Relaxed structures from a DFT study of interstitial H in amorphous InGaZnO4

They can include metastable forms and reference structures, such as a clean host or a free molecule. Learned potentials proposed many of the starting structures, and made any amorphous part.

A periodic cell (Ga24HIn24O96Zn24, charge +1), relaxed in HSE06:
169
Lattice="12.9318 0 0 0 12.9318 0 0 0 12.9318" pbc="T T T"
O 10.592 7.846 0.008
O 11.088 1.659 0.061
In 7.705 3.514 0.166
Zn 2.734 9.686 0.201
O 0.164 6.302 0.29
O 4.459 8.73 0.261
Zn 11.161 6.067 0.405
In 6.362 7.171 0.406
O 1.779 11.753 0.428
O 7.891 1.398 0.471
O 2.449 1.558 0.542
O 7.725 5.561 0.738
O 4.915 0.881 0.85
Ga 1.324 2.967 0.856
Ga 3.145 5.587 0.851
O 1.094 9.199 0.99
Ga 0.209 10.846 1.012
In 5.618 10.205 1.168
O 4.879 5.83 1.315
In 10.97 3.252 1.512
Ga 0.627 7.55 1.551
Ga 8.655 11.564 1.585
Zn 2.868 12.844 1.642
Zn 10.458 8.631 1.745
O 2.226 4.248 1.823
O 6.812 8.65 1.899
O 6.833 11.815 1.933
O 12.888 2.596 1.976
O 8.91 3.343 1.988
O 10.833 5.316 2.224
O 4.074 11.277 2.314
O 2.041 6.641 2.363
O 9.543 10.182 2.395
In 8.725 5.45 2.55
O 9.608 12.891 2.461
O 12.574 11.072 2.72
In 8.384 1.516 2.813
O 12.236 8.068 2.76
In 5.314 0.101 2.971
Zn 5.332 5.387 3.074
O 9.394 7.437 3.062
O 6.416 1.822 3.232
O 3.125 0.775 3.345
Ga 1.468 4.937 3.393
Zn 10.855 11.674 3.432
In 8.032 8.951 3.545
Ga 12.875 2.304 3.823
O 7.113 5.025 3.828
Ga 2.926 7.372 3.849
O 2.357 9.071 3.755
Zn 0.372 9.607 3.776
O 11.094 2.726 3.856
In 11.184 6.576 3.919
Ga 3.611 10.443 3.926
Zn 3.263 2.606 3.956
O 4.682 6.978 4.043
O 1.464 3.26 4.231
O 4.529 3.956 4.229
O 12.855 5.424 4.337
O 5.22 9.728 4.375
O 0.26 0.68 4.576
In 6.404 3.17 4.827
Ga 2.013 0.239 4.884
O 9.474 5.182 4.923
O 2.364 5.856 4.865
O 8.498 2.254 4.997
O 8.181 10.331 5.004
O 2.597 11.464 5.045
O 5.408 12.51 4.993
Ga 9.995 3.354 5.149
O 7.232 7.598 5.234
O 10.654 11.961 5.309
Ga 5.418 8.195 5.368
Ga 7.634 5.783 5.559
Zn 6.445 10.99 5.598
Zn 4.227 5.535 5.738
O 0.216 9.63 5.67
O 3.03 1.49 5.855
O 11.287 7.204 5.907
Ga 0.85 5.458 5.987
Zn 12.119 12.769 6.181
O 6.171 4.825 6.31
Ga 9.394 11.084 6.367
Zn 8.025 1.172 6.596
O 4.346 7.364 6.608
Zn 1.589 10.712 6.57
In 4.774 0.591 6.652
O 6.237 2.115 6.668
Ga 12.623 8.241 6.669
O 0.563 3.854 6.831
O 7.81 12.169 6.808
O 10.445 3.586 6.896
O 5.998 9.467 6.937
In 10.399 5.715 7.046
O 0.968 12.573 6.95
O 0.833 6.813 7.185
In 7.828 8.425 7.207
O 9.585 9.373 7.158
In 2.273 2.769 7.279
O 3.403 4.552 7.288
O 8.426 6.228 7.273
In 5.27 3.72 7.995
O 2.529 9.938 8.012
O 10.332 11.637 8.034
O 11.725 1.106 8.101
In 4.266 8.825 8.088
H 7.74 3.86 8.178
O 4.084 1.965 8.332
In 12.055 3.279 8.286
O 12.394 8.743 8.418
O 5.161 12.449 8.366
O 8.534 1.095 8.635
O 11.554 5.36 8.681
Zn 10.727 9.801 8.716
Zn 2.933 5.794 8.759
In 7.157 12.273 8.823
In 0.602 0.194 8.905
Ga 10.234 0.301 8.893
O 1.231 2.314 9.039
O 7.179 3.996 8.954
Zn 12.815 6.732 9.04
O 7.277 7.805 9.104
Zn 7.895 6.007 9.258
O 3.123 7.542 9.363
In 1.266 9.475 9.592
Ga 4.458 0.747 9.734
O 0.184 11.27 9.75
O 4.19 4.421 9.804
O 7.724 10.708 9.946
Zn 7.612 2.2 10.039
O 5.12 9.359 10.01
O 1.35 5.345 10.113
O 11.24 3.038 10.209
O 3.13 12.408 10.216
Ga 6.912 9.101 10.353
O 6.29 0.766 10.483
O 9.3 5.922 10.548
In 2.241 3.47 10.596
O 10.216 9.329 10.568
O 10.237 12.748 10.701
O 0.23 7.865 10.761
Zn 4.175 10.886 10.832
Ga 10.05 4.299 10.961
O 0.166 0.691 11.073
O 3.55 1.812 11.115
Zn 9.259 10.911 11.142
In 3.991 7.904 11.223
O 2.642 9.656 11.202
Zn 11.985 11.931 11.184
O 8.646 3.132 11.295
Ga 4.922 4.724 11.476
O 5.508 6.423 11.508
Zn 9.244 7.682 11.457
Ga 12.131 2.251 11.617
Ga 1.062 6.441 11.603
Zn 11.765 8.919 11.722
In 2.065 0.25 11.805
O 7.506 8.428 11.95
O 0.7 3.249 12.085
O 5.811 3.298 12.256
O 5.403 11.292 12.298
Zn 9.536 0.724 12.446
O 2.662 6.736 12.42
O 3.397 4.098 12.468
In 6.523 0.03 12.619
O 10.833 4.371 12.607
O 11.921 10.683 12.617
O 8.593 11.842 12.702
Ga 4.234 2.313 12.818

A periodic cell (Ga24HIn24O96Zn24, charge -1), relaxed in r2SCAN:
169
Lattice="12.9318 0 0 0 12.9318 0 0 0 12.9318" pbc="T T T"
O 10.552 7.825 0.003
O 11.143 1.629 0.099
In 7.763 3.504 0.137
O 4.603 8.612 0.202
Zn 2.752 9.103 0.234
O 0.124 6.297 0.339
Zn 11.112 6.047 0.382
In 6.387 7.132 0.373
O 7.938 1.393 0.507
O 1.631 11.909 0.499
O 2.544 1.595 0.6
Ga 3.306 5.486 0.682
O 7.818 5.563 0.666
O 5.017 0.93 0.828
Ga 1.381 2.976 0.905
O 1.078 9.173 1.011
Ga 0.212 10.841 1.025
In 5.625 10.188 1.182
O 4.962 5.809 1.315
In 11.029 3.236 1.542
Ga 0.573 7.527 1.623
Ga 8.693 11.571 1.583
Zn 2.719 12.835 1.75
O 2.296 4.319 1.765
Zn 10.46 8.603 1.754
O 6.853 8.643 1.895
O 6.862 11.813 1.933
O 0.024 2.627 2.045
O 8.954 3.344 1.989
O 10.885 5.311 2.222
O 4.08 11.29 2.31
O 2.028 6.705 2.39
O 9.583 10.18 2.394
In 8.756 5.45 2.53
O 9.647 12.878 2.493
O 12.587 11.056 2.75
In 8.398 1.508 2.813
O 12.203 8.085 2.812
In 5.308 0.126 2.931
Zn 5.344 5.435 3.117
O 9.422 7.423 3.069
O 6.426 1.838 3.25
O 3.121 0.768 3.382
Ga 1.558 5.027 3.382
Zn 10.877 11.662 3.474
In 8.063 8.956 3.555
O 7.152 5.047 3.805
Ga 2.981 7.419 3.835
O 2.382 9.119 3.763
Zn 0.399 9.607 3.802
Ga 0.012 2.428 3.937
O 11.146 2.78 3.894
O 4.761 7.113 3.921
Zn 3.346 2.59 3.993
In 11.221 6.523 3.973
Ga 3.648 10.487 3.952
O 1.589 3.335 4.203
O 4.579 3.981 4.2
O 0.019 5.449 4.402
O 5.251 9.757 4.419
O 0.257 0.751 4.624
O 2.478 5.915 4.835
In 6.442 3.181 4.861
O 9.521 5.17 4.937
Ga 1.987 0.243 4.968
O 8.543 2.227 4.984
O 8.217 10.386 4.982
O 5.388 12.498 4.976
O 2.569 11.458 5.057
Ga 10.02 3.34 5.192
O 7.298 7.612 5.235
Ga 5.466 8.161 5.344
O 10.685 11.98 5.353
Ga 7.716 5.79 5.551
Zn 6.472 11.007 5.6
O 0.185 9.603 5.69
O 3.042 1.487 5.866
Zn 4.145 5.406 5.909
O 11.137 7.247 5.934
Ga 1.01 5.327 6.106
Zn 12.114 12.868 6.226
O 6.31 4.829 6.305
Ga 9.4 11.095 6.389
Zn 8.123 1.185 6.631
O 0.376 3.579 6.622
H 4.26 3.626 6.564
O 4.436 7.285 6.613
Zn 1.551 10.683 6.568
In 4.795 0.578 6.672
O 6.346 2.035 6.698
Ga 12.529 8.216 6.675
O 7.821 12.178 6.816
O 6.039 9.451 6.943
O 0.999 12.567 6.947
O 10.366 3.543 6.967
In 10.407 5.682 7.113
O 2.562 4.883 7.207
O 0.647 6.764 7.201
O 9.601 9.383 7.173
In 2.3 2.807 7.291
O 8.436 6.226 7.322
In 7.864 8.379 7.26
In 5.406 3.627 7.965
In 4.286 8.843 8.04
O 2.545 9.967 8.002
O 11.751 1.035 8.082
O 10.273 11.637 8.097
In 12.07 3.214 8.266
O 4.084 1.872 8.363
O 12.37 8.743 8.444
O 5.168 12.359 8.372
O 8.549 1.137 8.671
Zn 10.73 9.821 8.743
O 11.536 5.296 8.776
Zn 2.675 5.884 8.789
In 7.183 12.289 8.845
In 0.679 0.165 8.932
Ga 10.241 0.321 8.933
O 1.238 2.322 9.055
Zn 12.732 6.743 9.09
O 7.31 7.756 9.162
Zn 7.754 5.859 9.268
O 3.027 7.623 9.328
O 6.688 4.141 9.534
O 3.983 4.442 9.606
In 1.304 9.431 9.611
Ga 4.453 0.658 9.742
O 0.189 11.229 9.756
Zn 7.518 2.315 10.023
O 5.126 9.34 9.997
O 7.747 10.698 9.963
O 11.281 2.955 10.206
O 1.252 5.368 10.207
O 3.1 12.34 10.248
Ga 6.928 9.097 10.36
O 6.309 0.731 10.474
O 9.252 5.841 10.528
In 2.262 3.489 10.601
O 10.195 9.297 10.575
O 10.271 12.75 10.735
O 0.2 7.879 10.807
Ga 10.093 4.249 10.915
Zn 4.139 10.825 10.932
Ga 5.238 4.571 10.999
O 0.193 0.667 11.073
O 3.582 1.77 11.115
In 4.071 7.796 11.118
Zn 9.283 10.899 11.167
Zn 12.02 11.913 11.211
O 8.766 2.974 11.304
O 2.658 9.572 11.28
O 5.543 6.322 11.415
Zn 9.223 7.609 11.406
Ga 12.176 2.227 11.644
Ga 1.024 6.461 11.675
Zn 11.735 8.915 11.743
In 2.101 0.284 11.859
O 7.522 8.411 11.956
O 0.743 3.217 12.122
O 5.902 3.239 12.137
O 3.516 4.096 12.337
O 5.434 11.257 12.301
Zn 9.537 0.823 12.37
O 2.66 6.816 12.464
In 6.567 0.016 12.607
O 10.863 4.341 12.583
O 11.894 10.66 12.643
O 8.61 11.851 12.696
Ga 4.305 2.346 12.786

A periodic cell (Ga24HIn24O96Zn24, charge -1), relaxed in HSE06:
169
Lattice="12.9318 0 0 0 12.9318 0 0 0 12.9318" pbc="T T T"
O 10.553 7.828 0.004
O 11.123 1.65 0.084
In 7.735 3.495 0.15
O 4.625 8.607 0.192
Zn 2.761 9.068 0.215
O 0.133 6.348 0.322
Zn 11.137 6.056 0.398
In 6.382 7.126 0.371
O 7.902 1.391 0.515
O 1.67 11.935 0.49
O 2.522 1.626 0.564
Ga 3.31 5.482 0.67
O 7.789 5.543 0.688
O 4.953 0.896 0.828
Ga 1.363 2.996 0.889
O 1.116 9.192 1.047
Ga 0.263 10.865 1.028
In 5.636 10.172 1.198
O 4.95 5.82 1.321
In 11.014 3.246 1.53
Ga 0.579 7.55 1.628
Ga 8.68 11.577 1.593
O 2.266 4.344 1.746
Zn 2.88 12.869 1.656
Zn 10.454 8.605 1.758
O 6.851 8.634 1.908
O 0.002 2.641 2.022
O 8.951 3.338 1.982
O 6.858 11.805 1.953
O 10.87 5.312 2.23
O 4.114 11.277 2.334
O 2.007 6.712 2.412
O 9.566 10.182 2.389
In 8.754 5.45 2.528
O 9.629 12.888 2.493
O 12.589 11.059 2.739
In 8.405 1.521 2.826
O 12.197 8.083 2.807
In 5.344 0.095 2.982
Zn 5.353 5.443 3.12
O 9.418 7.419 3.073
O 6.438 1.813 3.273
O 3.168 0.782 3.356
Ga 1.541 5.032 3.379
Zn 10.872 11.661 3.453
In 8.067 8.947 3.558
O 7.163 5.042 3.803
Ga 2.97 7.411 3.848
O 2.384 9.111 3.786
Zn 0.4 9.62 3.805
Ga 0.004 2.414 3.905
O 11.144 2.772 3.894
O 4.747 7.103 3.94
Zn 3.342 2.608 3.993
In 11.224 6.526 3.969
Ga 3.64 10.477 3.963
O 1.574 3.328 4.168
O 4.595 3.978 4.199
O 0.011 5.449 4.404
O 5.23 9.748 4.453
O 0.283 0.746 4.598
O 2.468 5.901 4.833
Ga 2.025 0.259 4.877
In 6.443 3.183 4.864
O 9.523 5.175 4.933
O 8.546 2.233 4.986
O 8.207 10.369 4.982
O 2.562 11.473 5.046
O 5.388 12.488 5.012
Ga 10.021 3.349 5.186
O 7.292 7.605 5.239
O 10.677 11.963 5.337
Ga 5.464 8.15 5.354
Ga 7.719 5.785 5.549
Zn 6.467 10.985 5.625
O 0.196 9.61 5.692
O 3.026 1.479 5.865
Zn 4.143 5.408 5.903
O 11.161 7.248 5.925
Ga 1.011 5.322 6.108
Zn 12.126 12.83 6.189
O 6.329 4.81 6.303
Ga 9.399 11.084 6.384
Zn 8.102 1.171 6.625
O 0.379 3.584 6.636
H 4.271 3.602 6.559
O 4.442 7.277 6.622
Zn 1.557 10.708 6.578
In 4.781 0.593 6.676
O 6.336 2.031 6.686
Ga 12.552 8.219 6.669
O 7.832 12.164 6.829
O 10.37 3.567 6.953
O 6.037 9.427 6.963
O 0.953 12.556 6.981
In 10.409 5.697 7.094
O 2.571 4.86 7.197
O 0.673 6.773 7.186
O 9.575 9.382 7.179
In 2.286 2.795 7.292
O 8.444 6.227 7.313
In 7.857 8.365 7.259
In 5.398 3.618 7.96
In 4.282 8.824 8.047
O 2.542 9.934 7.998
O 11.708 1.068 8.102
O 10.299 11.632 8.081
In 12.047 3.238 8.259
O 4.077 1.866 8.359
O 12.383 8.754 8.432
O 5.176 12.381 8.362
O 8.527 1.112 8.684
O 11.555 5.321 8.728
Zn 10.723 9.804 8.736
Zn 2.696 5.864 8.783
In 7.169 12.282 8.845
In 0.596 0.199 8.922
Ga 10.219 0.303 8.931
O 1.229 2.325 9.051
Zn 12.754 6.756 9.073
O 7.334 7.753 9.162
Zn 7.763 5.849 9.264
O 3.072 7.594 9.328
O 6.671 4.126 9.526
O 3.976 4.421 9.61
In 1.311 9.462 9.616
Ga 4.454 0.66 9.746
O 0.229 11.261 9.785
Zn 7.509 2.305 10.035
O 5.138 9.322 9.997
O 7.731 10.702 9.965
O 11.275 3 10.208
O 1.263 5.384 10.212
O 3.168 12.327 10.313
Ga 6.935 9.086 10.356
O 6.293 0.724 10.493
O 9.26 5.839 10.523
In 2.244 3.495 10.597
O 10.198 9.313 10.581
O 10.268 12.739 10.732
O 0.215 7.906 10.794
Ga 10.07 4.25 10.946
Ga 5.224 4.555 10.999
Zn 4.171 10.798 10.969
O 0.181 0.691 11.071
O 3.554 1.786 11.097
In 4.09 7.782 11.111
Zn 9.264 10.911 11.163
Zn 12.021 11.922 11.222
O 8.739 2.99 11.323
O 2.675 9.546 11.268
O 5.534 6.301 11.424
Zn 9.23 7.612 11.406
Ga 12.161 2.248 11.635
Ga 1.039 6.494 11.662
In 2.083 0.29 11.832
Zn 11.735 8.927 11.75
O 7.517 8.387 11.95
O 0.726 3.235 12.11
O 5.878 3.233 12.156
O 3.505 4.099 12.329
O 5.471 11.236 12.334
Zn 9.527 0.804 12.398
O 2.669 6.826 12.468
In 6.542 0.018 12.626
O 10.856 4.355 12.598
O 11.946 10.667 12.65
O 8.608 11.861 12.71
Ga 4.276 2.338 12.769

A periodic cell (Ga24HIn24O96Zn24, charge -1), relaxed in r2SCAN:
169
Lattice="12.9318 0 0 0 12.9318 0 0 0 12.9318" pbc="T T T"
O 10.59 7.862 0.023
O 11.135 1.603 0.117
In 7.768 3.537 0.148
Zn 11.05 6.02 0.226
Zn 2.688 9.686 0.21
O 0.095 6.213 0.293
O 4.414 8.739 0.25
In 6.358 7.168 0.387
O 1.768 11.648 0.464
O 2.411 1.423 0.614
O 7.895 1.418 0.564
O 7.75 5.59 0.716
Ga 1.516 3.02 0.827
Ga 3.243 5.46 0.795
O 5.014 0.982 0.853
O 1.013 9.116 0.914
Ga 0.154 10.781 1.008
In 5.611 10.228 1.1
O 4.91 5.863 1.341
In 11.037 3.298 1.442
Ga 0.552 7.479 1.544
Ga 8.675 11.603 1.535
Zn 10.457 8.614 1.764
Zn 2.686 12.781 1.773
O 6.771 8.655 1.899
O 6.832 11.815 1.894
O 0.076 2.781 1.963
O 8.957 3.382 1.986
O 2.419 4.198 1.996
O 10.852 5.367 2.152
O 4.064 11.302 2.297
O 1.957 6.614 2.391
O 9.534 10.187 2.355
In 8.74 5.469 2.537
O 9.617 12.864 2.51
O 12.565 11.042 2.732
In 8.412 1.535 2.778
O 12.217 8.064 2.796
In 5.296 0.143 2.922
Zn 5.33 5.385 3.092
O 9.385 7.457 3.09
O 6.436 1.835 3.26
O 3.102 0.78 3.388
Ga 1.471 4.926 3.425
In 8.01 8.993 3.529
Zn 10.851 11.662 3.466
O 2.368 9.086 3.707
Ga 12.916 2.319 3.778
O 11.115 2.696 3.756
O 7.119 5.048 3.825
Ga 2.907 7.37 3.814
Zn 0.375 9.574 3.777
Zn 3.26 2.631 3.924
In 11.169 6.55 3.947
Ga 3.634 10.456 3.913
O 4.671 6.99 4.044
O 1.472 3.264 4.334
O 4.543 3.963 4.266
O 12.837 5.387 4.374
O 5.243 9.74 4.376
O 0.259 0.695 4.574
In 6.443 3.182 4.843
O 9.496 5.167 4.9
O 2.361 5.882 4.894
Ga 2.002 0.244 4.994
O 8.544 2.269 4.995
O 8.201 10.387 4.989
O 2.579 11.443 5.024
O 5.399 12.508 4.966
Ga 10.065 3.346 5.082
O 7.248 7.617 5.233
Ga 5.432 8.202 5.371
O 10.7 11.963 5.35
Ga 7.672 5.798 5.553
Zn 6.461 11.017 5.602
Zn 4.232 5.546 5.732
O 0.215 9.574 5.674
O 3.083 1.497 5.881
Ga 0.853 5.464 6.013
O 11.271 7.131 5.969
Zn 12.128 12.866 6.223
O 6.208 4.852 6.315
Ga 9.39 11.116 6.385
Zn 1.578 10.675 6.541
Zn 8.106 1.229 6.614
O 4.366 7.367 6.621
In 4.837 0.593 6.662
O 6.297 2.136 6.704
Ga 12.585 8.207 6.699
O 10.668 3.544 6.778
O 7.796 12.219 6.798
O 0.656 3.897 6.931
O 6.022 9.48 6.941
O 1.046 12.577 6.907
In 10.393 5.611 7.138
O 9.612 9.387 7.146
O 0.847 6.816 7.228
In 7.855 8.408 7.249
In 2.358 2.787 7.318
O 3.472 4.583 7.292
O 8.439 6.233 7.273
O 11.816 1.028 8.036
In 5.353 3.755 7.988
O 2.527 9.968 8.01
In 4.267 8.838 8.089
O 10.234 11.66 8.091
In 12.142 3.225 8.323
O 4.157 1.985 8.351
O 12.358 8.717 8.445
O 5.178 12.424 8.389
O 8.58 1.174 8.608
Zn 10.722 9.835 8.735
O 11.572 5.305 8.778
Zn 2.871 5.798 8.761
In 7.211 12.335 8.849
In 0.759 0.131 8.933
Ga 10.286 0.366 8.901
O 1.295 2.269 9.065
H 9.244 4.094 9.14
Zn 12.827 6.687 9.083
O 7.326 7.761 9.146
Zn 7.946 5.871 9.272
O 3.047 7.566 9.354
O 6.681 4.223 9.553
In 1.25 9.422 9.582
Ga 4.485 0.746 9.743
O 0.126 11.218 9.698
Zn 7.623 2.408 9.897
O 3.991 4.45 9.853
O 7.719 10.711 9.94
O 5.103 9.344 10.014
O 1.282 5.341 10.115
O 3.04 12.421 10.12
O 11.3 2.842 10.188
Ga 6.908 9.093 10.343
O 6.341 0.812 10.451
O 10.199 9.359 10.579
In 2.263 3.469 10.656
Ga 9.98 4.206 10.692
O 9.208 5.965 10.734
O 10.249 12.796 10.7
O 0.218 7.85 10.803
Zn 4.128 10.893 10.77
Ga 5.425 4.698 10.973
O 0.218 0.625 11.096
Zn 9.261 10.953 11.141
O 3.62 1.752 11.156
In 3.948 7.863 11.229
O 2.62 9.663 11.197
Zn 11.979 11.93 11.17
O 8.748 2.838 11.374
O 5.525 6.446 11.461
Zn 9.192 7.722 11.488
Ga 1.025 6.39 11.637
Ga 12.171 2.191 11.656
Zn 11.75 8.913 11.718
In 2.121 0.208 11.859
O 7.469 8.53 12.001
O 0.701 3.228 12.102
O 5.833 3.415 12.245
Zn 9.478 0.978 12.274
O 5.308 11.375 12.253
O 2.651 6.655 12.439
O 10.752 4.317 12.452
In 6.552 0.065 12.583
O 3.212 3.891 12.63
O 11.868 10.685 12.606
O 8.56 11.907 12.655
Ga 4.323 2.368 12.808

A periodic cell (Ga24HIn24O96Zn24, charge -1), relaxed in HSE06:
169
Lattice="12.9318 0 0 0 12.9318 0 0 0 12.9318" pbc="T T T"
O 10.586 7.859 0.018
O 11.13 1.614 0.102
In 7.755 3.528 0.153
Zn 11.071 6.02 0.243
O 4.432 8.739 0.239
Zn 2.693 9.666 0.196
O 0.1 6.264 0.28
In 6.358 7.159 0.386
O 1.784 11.667 0.449
O 2.412 1.435 0.589
O 7.872 1.419 0.57
O 7.732 5.57 0.732
Ga 1.501 3.015 0.829
Ga 3.26 5.447 0.763
O 4.994 0.963 0.852
O 1.038 9.138 0.958
Ga 0.182 10.801 1.01
In 5.613 10.215 1.124
O 4.903 5.875 1.348
In 11.03 3.295 1.44
Ga 8.663 11.607 1.541
Ga 0.555 7.499 1.555
Zn 2.748 12.801 1.738
Zn 10.448 8.612 1.761
O 0.056 2.744 1.946
O 6.772 8.646 1.903
O 6.829 11.806 1.911
O 8.956 3.374 1.979
O 2.361 4.246 1.952
O 10.844 5.36 2.162
O 9.518 10.187 2.345
O 4.077 11.298 2.319
O 1.925 6.641 2.44
In 8.741 5.461 2.534
O 9.598 12.872 2.507
O 12.564 11.052 2.723
In 8.406 1.54 2.772
O 12.202 8.07 2.791
In 5.312 0.126 2.94
Zn 5.328 5.4 3.1
O 9.378 7.448 3.084
O 6.444 1.813 3.275
O 3.117 0.785 3.387
Ga 1.461 4.952 3.422
Zn 10.843 11.667 3.448
In 8.015 8.982 3.526
O 2.369 9.093 3.745
Ga 12.91 2.318 3.763
O 11.116 2.703 3.756
O 7.123 5.044 3.818
Ga 2.895 7.377 3.845
Zn 0.37 9.585 3.778
In 11.168 6.556 3.939
Ga 3.628 10.462 3.934
Zn 3.252 2.634 3.952
O 4.656 6.989 4.06
O 1.46 3.277 4.295
O 4.552 3.957 4.257
O 12.831 5.399 4.383
O 5.227 9.735 4.4
O 0.268 0.705 4.57
In 6.445 3.186 4.829
O 9.492 5.171 4.887
O 2.358 5.873 4.907
Ga 2.008 0.253 4.969
O 8.545 2.276 4.993
O 8.192 10.37 4.979
O 2.586 11.461 5.043
O 5.398 12.504 4.978
Ga 10.06 3.354 5.073
O 7.242 7.609 5.236
O 10.685 11.953 5.335
Ga 5.431 8.197 5.381
Ga 7.673 5.793 5.546
Zn 6.457 11 5.608
Zn 4.232 5.544 5.739
O 0.21 9.587 5.675
O 3.064 1.497 5.895
O 11.259 7.159 5.948
Ga 0.85 5.454 6.015
Zn 12.119 12.85 6.199
O 6.221 4.836 6.306
Ga 9.384 11.103 6.374
Zn 8.084 1.214 6.599
O 4.372 7.363 6.628
Zn 1.574 10.689 6.555
In 4.826 0.599 6.654
O 6.283 2.132 6.675
Ga 12.582 8.218 6.691
O 10.679 3.578 6.756
O 7.804 12.203 6.801
O 0.673 3.891 6.94
O 1.009 12.577 6.926
O 6.021 9.458 6.955
In 10.4 5.637 7.105
O 0.825 6.82 7.206
In 7.844 8.39 7.248
O 9.578 9.389 7.152
In 2.367 2.783 7.344
O 3.494 4.561 7.299
O 8.447 6.227 7.26
O 11.776 1.061 8.04
In 5.365 3.737 7.971
O 2.521 9.932 8.007
In 4.262 8.822 8.095
O 10.262 11.655 8.067
O 4.168 1.979 8.349
In 12.12 3.258 8.31
O 12.367 8.741 8.434
O 5.188 12.443 8.366
O 8.559 1.15 8.607
O 11.575 5.334 8.733
Zn 10.705 9.819 8.727
Zn 2.9 5.776 8.783
In 7.195 12.324 8.841
In 0.672 0.175 8.916
Ga 10.262 0.347 8.889
O 1.296 2.267 9.068
H 9.235 4.074 9.142
Zn 12.841 6.702 9.069
O 7.36 7.752 9.148
Zn 7.97 5.848 9.266
O 3.095 7.54 9.358
O 6.663 4.204 9.543
In 1.25 9.458 9.589
Ga 4.494 0.741 9.747
O 0.163 11.257 9.72
Zn 7.631 2.401 9.904
O 3.981 4.426 9.862
O 7.706 10.713 9.938
O 5.118 9.322 10.01
O 1.287 5.35 10.126
O 11.325 2.895 10.191
O 3.126 12.395 10.187
Ga 6.919 9.08 10.337
O 6.336 0.794 10.463
O 10.195 9.37 10.582
In 2.255 3.473 10.667
Ga 9.976 4.203 10.716
O 9.222 5.954 10.735
O 10.25 12.79 10.688
O 0.23 7.874 10.787
Zn 4.171 10.861 10.816
Ga 5.416 4.675 10.971
O 0.22 0.65 11.096
O 3.604 1.764 11.141
Zn 9.244 10.965 11.136
In 3.967 7.849 11.227
O 2.635 9.635 11.189
Zn 11.985 11.949 11.183
O 8.746 2.84 11.389
O 5.515 6.416 11.477
Zn 9.195 7.715 11.486
Ga 1.036 6.422 11.629
Ga 12.172 2.216 11.657
Zn 11.743 8.92 11.719
In 2.117 0.213 11.836
O 7.465 8.502 11.992
O 0.705 3.241 12.106
O 5.833 3.398 12.244
Zn 9.473 0.969 12.287
O 5.359 11.344 12.288
O 2.656 6.663 12.442
O 10.759 4.317 12.471
In 6.545 0.06 12.595
O 3.233 3.888 12.622
O 11.906 10.689 12.605
O 8.565 11.924 12.664
Ga 4.314 2.351 12.794
